Relaxed structures: amorphous SiO2/HfO2 with an oxide layer of 75% Dy and 25% Mo

Each slab has the added oxide between SiO2 below and HfO2 above. Learned potentials melted, quenched and relaxed it. DFT then relaxed only its middle, for up to 12 steps.

A slab (Dy6Hf24Mo2O111Si24), relaxed in r2SCAN:
167
Lattice="10.5 0 0 0 10.5 0 0 0 30" pbc="T T F"
O 4.05 3.231 5.428
O 6.595 4.036 5.501
O 1.349 4.02 5.681
O 7.47 6.649 5.691
O 6.12 1.372 5.838
O 5.039 7.69 5.846
O 3.249 5.728 5.911
Si 5.555 2.891 6.013
O 6.96 9.418 6.048
O 9.084 4.483 6.1
Si 2.902 4.169 6.161
Si 7.578 5.099 6.265
Si 6.583 7.89 6.328
O 8.576 0.774 6.52
Si 0.034 3.964 6.665
Si 3.808 7.034 6.675
Si 7.029 0.372 6.774
O 2.605 8.134 6.785
O 0.534 10.145 7.017
O 0.008 2.388 7.053
Si 9.966 0.881 7.33
O 5.448 2.96 7.619
Si 1.488 8.949 7.671
O 2.979 3.756 7.752
O 6.995 5.216 7.801
O 0.316 5.029 7.857
O 4.504 6.445 8.049
O 6.71 7.757 7.952
O 0.514 7.755 8.227
O 6.599 0.377 8.398
Si 6.077 6.374 8.519
Si 4.164 3.02 8.576
O 2.411 9.719 8.757
O 9.461 0.794 8.859
Si 0.559 6.25 8.868
O 3.743 1.508 8.985
Si 6.412 9.547 9.316
O 4.873 9.125 9.443
Si 2.613 0.583 9.639
O 1.929 5.894 9.643
O 1.307 1.494 9.734
O 4.622 3.853 9.896
O 9.893 6.175 9.958
O 5.973 6.14 10.112
Si 10.289 1.105 10.258
O 7.386 9.112 10.412
O 2.775 7.996 10.768
Si 3.99 9.031 10.842
O 3.267 0.003 11.035
Si 5.081 4.983 10.981
Si 2.423 6.472 11.059
O 0.132 10.252 11.133
O 9.653 2.21 11.164
O 3.687 5.646 11.549
Si 9.842 6.186 11.573
O 1.078 6.509 12.102
O 9.067 7.441 12.057
O 4.924 8.769 12.074
O 9.489 4.836 12.248
O 5.942 4.619 12.251
Dy 7.147 8.146 12.493
O 8.635 9.953 12.731
Si 10.28 10.096 12.711
Dy 9.6 2.986 13.158
O 7.574 1.977 13.331
O 0.57 8.837 13.3
O 4.572 2.011 13.399
Dy 4.276 0.003 13.606
O 6.44 10.01 13.627
Si 7.765 0.451 13.698
O 10.387 0.886 13.682
Si 1.046 7.353 13.699
Dy 5.882 3.408 14.04
O 2.623 7.411 14.006
O 1.179 3.1 14.142
O 2.252 0.205 14.346
O 0.121 6.566 14.695
O 7.733 7.83 14.679
O 4.981 8.013 14.877
Mo 1.646 1.686 15.089
O 8.081 3.736 15.249
O 8.106 0.192 15.266
Si 3.592 7.302 15.344
O 3.808 5.716 15.623
Hf 6.486 9.119 15.584
O 5.15 0.195 15.759
O 3.051 2.112 16.048
Dy 9.198 7.118 16.246
O 0.415 1.349 16.387
O 5.154 3.713 16.355
O 3.033 8.078 16.603
O 0.112 8.875 16.716
Hf 9.538 10.433 16.654
Mo 7.795 3.642 17.01
Si 4.095 4.855 17
O 6.93 2.091 17.117
O 7.603 5.565 17.137
O 7.819 8.884 17.113
Hf 4.763 1.561 17.198
O 9.396 3.416 17.727
O 2.703 4.288 17.663
O 4.777 5.849 18.114
O 3.338 0.468 18.261
Dy 2.177 9.037 18.256
O 9.014 0.265 18.492
O 5.841 0.162 18.591
O 9.349 6.977 18.619
O 4.49 2.87 18.818
Hf 7.347 9.473 18.996
O 7.309 3.911 19.101
Hf 7.396 6.049 19.16
O 6.274 7.79 19.231
O 2.134 7.076 19.334
Hf 2.312 3.572 19.49
O 0.588 2.167 19.669
Hf 9.502 3.549 19.929
O 0.679 4.825 19.865
Hf 4.314 6.842 19.882
O 0.569 9.116 19.856
Hf 0.236 6.92 20.043
Hf 4.418 0.487 20.083
Hf 10.114 0.35 20.191
Hf 5.574 3.538 20.326
O 3.779 8.949 20.257
O 3.388 5.03 20.499
O 5.934 5.604 20.505
O 3.078 1.934 20.635
O 8.696 1.861 20.62
O 8.756 5.436 20.573
O 8.478 9.227 20.579
O 5.917 1.696 20.751
O 4.552 0.136 22.201
O 9.8 0.137 22.195
O 4.549 3.632 22.202
O 9.798 3.634 22.197
O 4.547 7.131 22.196
O 9.796 7.132 22.19
O 2.022 0.136 22.395
O 7.269 0.132 22.392
O 2.019 3.634 22.396
O 7.268 3.631 22.395
O 2.015 7.134 22.385
O 7.266 7.133 22.384
Hf 3.135 1.885 22.686
Hf 8.384 1.882 22.679
Hf 3.132 5.385 22.68
Hf 8.383 5.383 22.674
Hf 3.133 8.883 22.677
Hf 8.383 8.882 22.672
Hf 0.546 0.132 23.783
Hf 5.797 0.13 23.786
Hf 0.544 3.633 23.785
Hf 5.796 3.631 23.787
Hf 0.544 7.133 23.777
Hf 5.796 7.13 23.78
O 9.748 8.884 24.147
O 1.689 1.884 24.209
O 4.498 1.886 24.166
O 6.941 1.88 24.206
O 9.747 1.885 24.157
O 1.688 5.386 24.203
O 4.497 5.386 24.157
O 6.941 5.384 24.201
O 9.745 5.388 24.153
O 1.69 8.88 24.202
O 4.499 8.881 24.152
O 6.942 8.879 24.202

A slab (Dy6Hf24Mo2O111Si24), relaxed in r2SCAN:
167
Lattice="10.5 0 0 0 10.5 0 0 0 30" pbc="T T F"
O 5.556 5.339 5.436
O 2.915 6.08 5.462
O 3.831 10.454 5.475
O 4.749 7.971 5.556
O 6.627 9.704 5.579
O 1.243 9.675 5.71
Si 4.431 6.442 5.941
O 7.293 3.114 5.988
O 9.223 9.119 5.978
Si 5.069 9.499 6.015
O 1.045 4.351 6.096
O 0.517 7.113 6.095
Si 2.395 0.167 6.273
O 1.891 1.73 6.328
O 9.864 2.401 6.399
Si 6.113 4.17 6.434
Si 1.555 5.878 6.352
Si 0.204 8.68 6.486
Si 7.862 9.688 6.656
Si 0.844 2.901 6.833
O 4.822 3.277 6.906
Si 8.362 2.306 6.965
O 8.015 0.734 7.144
O 4.457 6.346 7.555
O 5.171 9.845 7.614
O 6.718 4.893 7.773
O 2.683 10.059 7.76
O 1.917 5.953 7.933
O 7.599 8.615 7.871
O 0.293 8.938 8.093
O 8.348 3.036 8.436
O 0.941 3.118 8.446
Si 4.509 2.993 8.486
Si 3.371 5.82 8.618
Si 4.021 10.445 8.595
O 3.85 1.557 8.685
Si 7.117 3.914 9.016
O 3.652 4.265 9.035
O 5.895 2.893 9.3
Si 7.591 8.349 9.459
Si 10.486 8.663 9.655
O 9.087 7.885 9.837
O 3.621 6.821 9.857
O 4.065 9.804 10.046
Si 0.858 3.229 10.068
O 6.657 7.193 10.094
O 7.173 9.726 10.174
O 1.06 7.63 10.305
O 10.334 10.139 10.336
O 7.323 4.723 10.376
O 0.877 4.82 10.439
O 10.039 2.359 10.467
O 2.032 2.466 10.966
Si 9.854 0.931 11.221
Si 6.732 5.995 11.197
Si 1.026 6.26 11.221
Si 3.855 6.842 11.452
Si 4.231 9.938 11.633
Si 7.213 10.158 11.747
O 8.332 0.854 11.759
O 5.192 5.985 11.78
O 5.644 0.084 12.047
O 2.462 6.248 12.027
O 10.279 6.457 12.185
O 4.039 8.364 12.176
O 3.028 0.309 12.29
Si 1.944 1.538 12.312
O 0.427 0.956 12.458
O 7.696 6.053 12.48
O 7.623 9.03 12.776
Si 9.176 5.676 13.09
O 4.476 3.397 13.284
O 9.629 4.175 13.303
O 2.086 2.344 13.715
O 9.146 6.532 14.49
Mo 3.428 3.524 14.607
O 2.581 5.043 14.598
O 1.412 7.936 14.621
Dy 7.969 8.449 14.79
Dy 3.361 8.638 14.816
Dy 0.078 3.128 14.951
O 4.795 0.087 15.088
O 7.716 10.472 15.666
Hf 0.228 6.982 15.797
O 6.135 8.4 15.915
O 8.693 3.265 16.012
O 4.592 3.888 15.998
O 10.327 1.16 16.076
O 2.165 2.92 16.247
O 0.188 4.961 16.302
O 3.787 7.176 16.339
Mo 5.987 0.023 16.356
O 2.562 9.846 16.495
O 9.299 8.079 16.597
O 6.367 1.771 16.735
O 6.968 5.553 16.997
Dy 2.582 5.051 17.147
Hf 8.661 1.506 17.194
Dy 1.509 1.134 17.383
Hf 8.77 4.754 17.385
Hf 5.633 7.077 17.418
O 1.413 6.939 17.451
Hf 5.85 3.643 17.616
Hf 2.519 8.509 17.919
O 5.158 10.015 17.877
O 8.19 10.488 18.342
O 7.722 3.356 18.372
O 4.7 5.268 18.361
O 10.201 2.16 18.472
O 4.646 2.496 18.611
O 0.696 9.372 18.612
O 4.153 7.615 18.749
Dy 8.929 8.53 18.726
O 9.577 5.964 18.793
O 6.67 8.058 18.869
O 2.081 4.991 19.326
O 2.125 1.909 19.709
O 3.03 9.615 19.675
Hf 5.099 9.167 19.929
Hf 3.772 5.97 20.18
Hf 0.454 5.893 20.252
Hf 0.299 2.232 20.352
Hf 3.97 2.234 20.369
O 2.087 7.249 20.423
Hf 1.223 9.175 20.57
O 10.127 7.783 20.755
O 10.405 0.381 20.91
O 4.875 0.523 20.866
O 4.357 4.126 20.917
O 10.256 4.087 20.903
O 4.814 7.519 21.01
O 0.921 2.3 22.571
O 6.171 2.301 22.569
O 0.922 5.801 22.573
O 6.172 5.802 22.57
O 0.925 9.295 22.575
O 6.173 9.298 22.571
O 3.644 2.309 22.765
O 8.893 2.3 22.763
O 3.643 5.811 22.767
O 8.895 5.804 22.767
O 3.644 9.306 22.766
O 8.896 9.3 22.766
Hf 4.759 0.556 23.052
Hf 10.01 0.551 23.053
Hf 4.759 4.059 23.052
Hf 10.009 4.052 23.053
Hf 4.762 7.558 23.055
Hf 10.013 7.552 23.058
Hf 2.174 2.307 24.155
Hf 7.422 2.3 24.153
Hf 2.174 5.807 24.159
Hf 7.424 5.801 24.156
Hf 2.176 9.305 24.16
Hf 7.425 9.3 24.156
O 0.878 0.557 24.528
O 6.127 0.555 24.527
O 0.878 4.057 24.529
O 6.128 4.055 24.527
O 0.882 7.551 24.534
O 6.132 7.552 24.529
O 3.32 0.558 24.577
O 8.569 0.55 24.578
O 8.569 4.049 24.576
O 3.32 4.058 24.579
O 3.326 7.559 24.585
O 8.574 7.552 24.584

A slab (Dy6Hf24Mo2O111Si24), relaxed in r2SCAN:
167
Lattice="10.5 0 0 0 10.5 0 0 0 30" pbc="T T F"
O 7.792 6.409 5.484
O 9.318 0.576 5.597
O 6.5 4.325 5.637
O 5.131 6.697 5.592
O 0.735 9.336 5.621
O 4.4 3.028 5.674
O 9.634 3.344 5.768
O 7.236 1.981 5.922
O 1.735 3.892 5.859
O 2.828 7.731 5.881
O 10.344 5.91 5.975
Si 6.416 5.857 6.058
Si 5.953 2.95 6.239
O 9.013 8.357 6.237
Si 8.843 1.992 6.258
Si 9.833 9.723 6.334
Si 0.259 4.372 6.378
Si 9.035 6.769 6.439
Si 2.049 9.017 6.479
Si 3.193 3.701 6.587
O 2.794 10.474 6.586
Si 3.943 6.858 6.694
O 3.531 5.275 7.068
O 3.059 2.506 7.709
O 6.294 5.914 7.688
O 9.304 1.963 7.827
O 5.747 2.725 7.828
Si 2.815 0.906 7.939
O 4.352 7.884 7.931
O 9.842 10.011 7.934
O 0.318 4.396 8.005
O 8.743 6.346 8.012
O 1.593 8.544 7.961
O 1.346 0.961 8.63
Si 10.226 0.905 8.661
O 3.918 0.04 8.824
Si 7.461 5.685 8.79
O 7.516 4.09 9.107
Si 4.26 8.94 9.158
Si 6.168 3.187 9.29
Si 0.873 5.028 9.427
O 0.951 6.644 9.557
Si 1.536 8.178 9.557
O 2.353 4.472 9.752
O 4.934 4.019 9.906
O 5.703 8.984 9.878
O 3.108 8.279 10.085
O 9.852 1.103 10.229
O 6.442 1.891 10.196
O 7.221 6.39 10.222
O 0.801 9.3 10.396
Si 3.473 3.617 10.546
O 3.18 2.056 10.578
O 10.392 4.449 10.607
O 8.077 9.658 10.931
Dy 1.582 0.733 11.205
Si 6.506 9.272 11.238
Si 9.008 0.382 11.461
Si 6.431 1.567 11.783
Si 7.116 6.457 11.842
O 5.83 0.056 12.005
O 3.66 4.231 12.083
O 7.995 1.417 12.165
Si 0.126 4.015 12.152
O 6.521 7.947 12.172
O 1.261 2.886 12.351
O 10.16 0.102 12.544
O 6.141 5.33 12.47
O 8.599 6.342 12.477
O 5.722 2.71 12.641
O 2.781 10.123 12.709
O 9.277 3.56 12.926
Si 5.085 4.193 12.945
O 0.528 5.36 13.094
Si 9.696 6.225 13.673
Dy 2.445 3.592 14.278
O 10.062 7.633 14.286
O 4.479 4.274 14.414
Mo 3.023 10.258 14.432
Dy 9.879 9.716 14.499
O 3.527 1.509 14.739
O 7.766 2.404 14.745
O 0.324 2.607 14.85
Mo 9.184 3.403 14.864
O 9.066 5.276 14.869
O 4.109 9.076 14.945
O 1.381 10.116 15.204
O 9.333 0.373 16.201
O 2.441 3.183 16.552
Dy 0.791 1.439 16.807
Dy 7.475 1.583 16.842
Hf 4.18 1.92 16.789
O 9.178 3.392 16.751
O 5.575 0.446 16.882
O 5.741 3.161 16.975
O 2.807 0.39 17.461
O 0.547 5.231 18.546
O 4.032 5.238 18.541
Dy 5.869 9.311 18.46
O 0.394 0.101 18.596
O 7.744 0.117 18.555
O 0.567 2.706 18.622
O 7.52 5.209 18.573
O 7.709 8.028 18.554
O 0.52 8.102 18.599
O 3.873 8.247 18.565
O 3.935 2.661 18.701
O 7.596 2.705 18.768
Hf 5.799 4.098 18.839
Hf 2.17 9.359 18.826
Hf 2.283 4.141 18.854
Hf 9.281 4.127 18.881
Hf 9.282 9.336 19.035
O 5.616 0.368 20.013
Hf 0.552 6.693 20.11
Hf 7.492 6.71 20.098
Hf 4.053 6.789 20.071
O 2.365 0.319 20.24
Hf 7.489 1.368 20.217
Hf 0.497 1.465 20.215
Hf 4.007 1.497 20.301
O 2.303 5.62 20.311
O 5.752 5.617 20.315
O 9.286 5.614 20.32
O 9.273 0.304 20.525
O 5.794 8.108 20.526
O 2.24 2.91 20.606
O 5.758 2.877 20.601
O 9.355 2.882 20.587
O 9.304 8.122 20.632
O 2.239 8.151 20.584
O 0.53 1.745 22.277
O 4.027 1.746 22.277
O 7.528 1.747 22.279
O 0.529 6.997 22.269
O 4.03 6.998 22.269
O 7.531 6.998 22.271
O 0.53 4.272 22.467
O 4.026 4.272 22.464
O 7.528 4.274 22.467
O 0.529 9.524 22.467
O 4.034 9.525 22.466
O 7.533 9.527 22.463
Hf 2.282 8.409 22.75
Hf 2.278 3.155 22.759
Hf 5.777 3.158 22.756
Hf 9.278 3.157 22.758
Hf 5.783 8.409 22.75
Hf 9.28 8.409 22.753
Hf 0.53 0.492 23.861
Hf 4.032 0.493 23.86
Hf 7.531 0.493 23.86
Hf 0.531 5.745 23.854
Hf 4.029 5.745 23.852
Hf 7.529 5.746 23.854
O 2.277 1.786 24.235
O 5.775 1.79 24.233
O 9.281 1.788 24.233
O 2.278 7.038 24.222
O 5.78 7.041 24.224
O 9.282 7.039 24.226
O 2.28 4.596 24.284
O 5.777 4.6 24.278
O 9.278 4.598 24.282
O 2.282 9.843 24.28
O 5.784 9.846 24.282
O 9.278 9.844 24.285

A slab (Dy6Hf24Mo2O111Si24), relaxed in r2SCAN:
167
Lattice="10.5 0 0 0 10.5 0 0 0 30" pbc="T T F"
O 3.676 7.601 5.384
O 3.082 10.198 5.518
O 5.307 5.463 5.6
O 2.122 2.226 5.681
O 2.661 4.949 5.675
O 0.123 4.007 5.876
O 5.762 9.239 5.891
Si 3.829 6.07 5.981
O 0.396 0.261 6.109
O 7.866 4.524 6.133
O 7.292 7.121 6.125
Si 4.127 9.036 6.063
O 8.884 2.026 6.234
Si 1.704 3.715 6.238
O 8.358 9.813 6.188
Si 1.979 0.696 6.257
Si 6.698 5.622 6.48
Si 9.169 3.607 6.558
Si 7.172 8.71 6.557
Si 9.377 0.523 6.686
O 3.804 6.419 7.564
O 4.008 9.13 7.68
O 1.901 3.538 7.84
O 2.336 0.606 7.852
O 6.119 5.39 8.032
O 9.402 3.874 8.143
O 7.287 8.563 8.191
O 9.405 0.626 8.313
O 8.967 6.445 8.427
Si 3.455 10.267 8.675
Si 4.685 5.792 8.755
Si 9.754 5.168 9.048
O 0.86 5.498 9.101
Si 8.414 7.812 9.102
O 4.608 0.813 9.198
Si 2.001 4.315 9.223
O 3.592 4.684 9.37
O 9.697 8.796 9.424
Si 9.773 10.42 9.698
O 2.862 9.467 9.971
O 4.923 6.668 10.063
O 0.672 0.586 10.174
O 1.392 3.294 10.307
O 7.654 7.412 10.461
O 9.34 5.09 10.639
O 8.571 0.179 10.768
Si 4.591 1.162 10.823
Si 1.442 1.817 11
O 3.059 1.602 11.109
O 5.753 2.122 11.4
Si 3.321 9.325 11.523
Si 4.466 6.536 11.618
O 4.669 10.233 11.674
O 3.49 7.774 11.891
O 0.293 6.967 12.034
Si 7.246 7.427 12.015
Si 9.691 5.774 12.103
O 3.642 5.258 12.187
Si 8.236 10.199 12.288
O 0.718 1.855 12.381
O 5.857 6.719 12.395
O 7.21 8.974 12.456
O 2.281 9.749 12.698
O 8.358 6.536 12.793
O 7.631 1.032 12.974
Si 6.383 2.182 12.969
O 9.628 9.812 12.989
Hf 0.644 8.582 13.136
Dy 9.46 2.557 13.223
O 9.911 4.652 13.2
O 7.28 3.47 13.337
O 5.225 1.733 13.935
O 2.735 3.059 13.956
Mo 3.227 4.684 13.963
Dy 3.755 0.359 14.532
O 4.79 4.794 14.743
O 2.129 5.677 14.913
O 0.589 8.084 14.928
Dy 8.08 5.145 14.951
O 4.992 9.165 15.047
O 1.541 0.637 15.156
O 9.977 2.499 15.198
O 6.537 6.772 15.383
Si 0.708 1.812 15.961
O 9.817 5.495 16.024
Si 5.889 8.202 15.982
O 3.708 1.215 16.669
O 1.617 2.974 16.673
O 6.909 4.298 16.727
Hf 5.343 5.48 16.701
Hf 0.889 6.42 16.664
Dy 0.841 9.542 16.651
O 7.028 8.927 16.864
O 2.308 7.984 16.989
O 3.768 4.184 17.056
O 4.919 7.458 17.122
O 0.118 1.077 17.282
O 10.237 7.866 17.563
Mo 3.351 2.584 17.7
Dy 10.352 3.232 18.423
O 1.174 5.291 18.362
O 8.351 2.256 18.565
O 5.452 5.178 18.693
Dy 3.559 8.673 18.658
O 5.234 10.257 18.705
O 8.658 4.764 18.831
O 4.817 2.462 18.857
Hf 6.964 3.68 18.933
Hf 6.869 9.01 18.857
O 1.412 9.703 18.918
O 8.632 10.089 18.913
O 2.199 2.217 19.1
Hf 10.034 8.649 19.379
O 8.225 7.619 19.6
O 5.51 7.823 19.787
O 3.082 7.06 19.973
O 10.375 1.958 20.227
Hf 1.459 0.672 20.331
Hf 5.23 0.903 20.328
Hf 8.542 1.089 20.264
Hf 1.632 5.709 20.306
Hf 8.807 5.9 20.42
Hf 4.916 6.062 20.393
O 6.803 2.249 20.499
O 0.101 7.107 20.465
O 3.387 10.443 20.74
O 6.88 4.996 20.788
O 6.837 10.167 20.782
O 10.414 4.627 20.86
O 3.354 4.704 20.872
O 10.321 10.024 20.916
O 1.615 0.742 22.494
O 5.115 0.745 22.489
O 8.606 0.744 22.491
O 1.617 5.994 22.499
O 5.119 5.997 22.501
O 8.608 5.995 22.503
O 1.619 3.465 22.688
O 5.116 3.468 22.693
O 8.614 3.468 22.691
O 1.618 8.715 22.69
O 5.12 8.714 22.693
O 8.617 8.714 22.69
Hf 3.368 4.581 22.981
Hf 6.865 4.585 22.984
Hf 10.367 4.581 22.98
Hf 3.37 9.829 22.974
Hf 6.867 9.831 22.974
Hf 10.366 9.83 22.976
Hf 1.617 1.992 24.078
Hf 5.115 1.99 24.077
Hf 8.613 1.994 24.076
Hf 1.618 7.244 24.082
Hf 5.119 7.244 24.087
Hf 8.616 7.245 24.086
O 3.369 0.695 24.447
O 6.862 0.698 24.448
O 10.359 0.697 24.447
O 3.364 3.137 24.507
O 6.865 3.14 24.507
O 10.368 3.138 24.5
O 3.367 5.947 24.456
O 6.864 5.948 24.465
O 10.368 5.947 24.454
O 3.368 8.389 24.505
O 6.87 8.393 24.509
O 10.368 8.39 24.505

A slab (Dy6Hf24Mo2O111Si24), relaxed in r2SCAN:
167
Lattice="10.5 0 0 0 10.5 0 0 0 30" pbc="T T F"
O 2.317 4.683 5.365
O 10.159 4.002 5.528
O 4.77 3.497 5.559
O 4.715 6.122 5.636
O 7.372 3.883 5.918
Si 3.841 4.795 5.958
O 1.594 2.268 6.139
Si 1.159 3.825 6.154
O 6.919 7.622 6.17
O 6.469 1.469 6.391
Si 6.066 3.047 6.442
O 2.811 0.039 6.511
Si 8.874 3.632 6.479
O 8.157 9.908 6.512
Si 5.41 7.195 6.646
O 4.389 8.449 6.714
O 8.982 2.022 6.773
O 9.612 7.793 6.926
Si 7.846 0.887 7.068
Si 8.081 8.376 7.053
Si 2.26 1.358 7.288
Si 3.17 9.232 7.405
O 3.602 4.779 7.557
O 1.856 8.238 7.571
O 1.033 4.197 7.741
O 8.996 4.578 7.802
O 5.712 3.369 8.014
Si 0.318 7.854 8.047
O 3.384 2.216 8.1
O 5.585 6.609 8.161
O 1.217 0.791 8.391
Si 4.162 3.597 8.499
O 7.567 8.204 8.613
O 7.768 0.681 8.654
Si 10.361 4.846 8.655
O 0.245 6.421 8.82
O 3.718 9.927 8.781
O 10.392 9.069 9.023
Si 6.428 7.32 9.336
Si 0.521 10.489 9.626
O 4.046 4.048 10.024
O 10.396 4.016 10.011
O 5.5 8.401 10.038
O 5.525 0.541 10.098
Si 4.609 9.728 10.105
Si 7.13 0.858 10.176
O 10.166 1.312 10.219
O 6.889 6.327 10.543
O 2.071 2.457 10.679
Si 0.442 2.66 10.72
O 1.313 9.983 10.914
O 7.061 2.347 10.952
O 7.812 10.33 11.196
Si 3.272 3.389 11.292
O 3.903 9.404 11.547
O 4.482 2.579 12.065
Si 6.454 6.055 12.097
Si 6.098 2.809 12.227
O 2.551 4.474 12.219
O 0.082 2.986 12.251
O 6.318 4.461 12.374
O 5.126 6.971 12.418
Si 4.398 8.407 12.747
Dy 0.97 9.705 12.945
Dy 7.867 9.309 13.028
O 9.999 5.475 13.12
O 7.611 6.735 13.081
O 2.878 8.02 13.363
O 9.701 8.121 13.391
O 6.627 1.9 13.518
O 9.644 0.157 13.618
Dy 9.126 2.212 13.585
Hf 1.134 4.445 13.619
O 5.417 9.306 13.65
O 2.026 0.957 13.787
Si 9.139 6.626 13.777
O 0.343 3.019 14.704
O 8.099 3.995 14.661
O 2.821 3.677 14.761
Si 2.277 7.538 14.829
O 1.518 6.114 15.021
Dy 5.883 0.409 15.145
Mo 2.387 2.014 15.166
O 1.258 8.739 15.21
O 7.742 9.812 15.251
O 9.125 6.724 15.406
O 3.95 1.368 15.712
O 3.636 7.459 15.705
Dy 9.585 8.784 15.835
Mo 7.88 4.145 16.363
O 1.371 1.836 16.627
O 6.948 2.611 16.678
O 6.81 5.517 16.661
O 5.195 9.27 16.837
O 9.611 4.216 17.043
Si 4.104 8.107 17.065
Dy 0.599 5.727 17.347
O 10.364 7.982 17.814
O 2.75 8.265 18.026
O 4.824 7.1 18.117
O 10.417 0.504 18.387
O 7.686 0.562 18.394
O 5.217 0.767 18.448
O 1.984 4.144 18.357
O 5.049 4.134 18.426
O 7.455 7.689 18.449
O 2.436 0.543 18.576
Hf 1.228 2.215 18.594
O 7.597 4.144 18.637
Hf 6.391 9.528 18.642
Hf 6.282 2.446 18.803
Hf 6.302 5.806 18.762
Hf 1.105 9.414 18.771
O 10.04 5.841 19.401
O 10.101 2.563 19.782
Hf 8.966 7.619 19.797
Hf 8.993 0.607 19.892
Hf 3.567 4.201 19.86
Hf 3.852 0.644 19.962
Hf 9.012 4.222 20.016
Hf 3.665 7.516 19.967
O 4.894 9.259 19.96
O 4.829 2.453 20.247
O 10.136 9.256 20.167
O 2.354 2.395 20.347
O 4.929 5.886 20.269
O 2.397 5.966 20.346
O 7.619 2.295 20.402
O 7.666 5.947 20.415
O 2.336 9.231 20.42
O 7.634 9.421 20.37
O 3.529 0.63 22.04
O 8.78 0.623 22.048
O 3.527 4.132 22.044
O 8.778 4.129 22.047
O 3.523 7.639 22.042
O 8.775 7.628 22.046
O 1.004 0.631 22.235
O 6.255 0.63 22.24
O 1.002 4.132 22.236
O 6.254 4.13 22.241
O 0.998 7.632 22.235
O 6.25 7.63 22.238
Hf 2.12 2.381 22.525
Hf 7.37 2.379 22.533
Hf 2.116 5.884 22.526
Hf 7.367 5.882 22.532
Hf 2.119 9.382 22.524
Hf 7.368 9.38 22.531
Hf 4.782 0.629 23.625
Hf 10.037 0.627 23.627
Hf 4.782 4.129 23.628
Hf 10.034 4.129 23.628
Hf 4.779 7.631 23.626
Hf 10.032 7.63 23.628
O 0.683 2.379 24.048
O 3.491 2.382 23.997
O 8.743 2.382 24.003
O 3.487 5.886 23.997
O 8.741 5.882 24.002
O 3.49 9.386 23.997
O 8.741 9.379 24.004
O 5.931 2.379 24.054
O 0.681 5.881 24.051
O 5.928 5.881 24.054
O 0.683 9.38 24.051
O 5.93 9.378 24.053
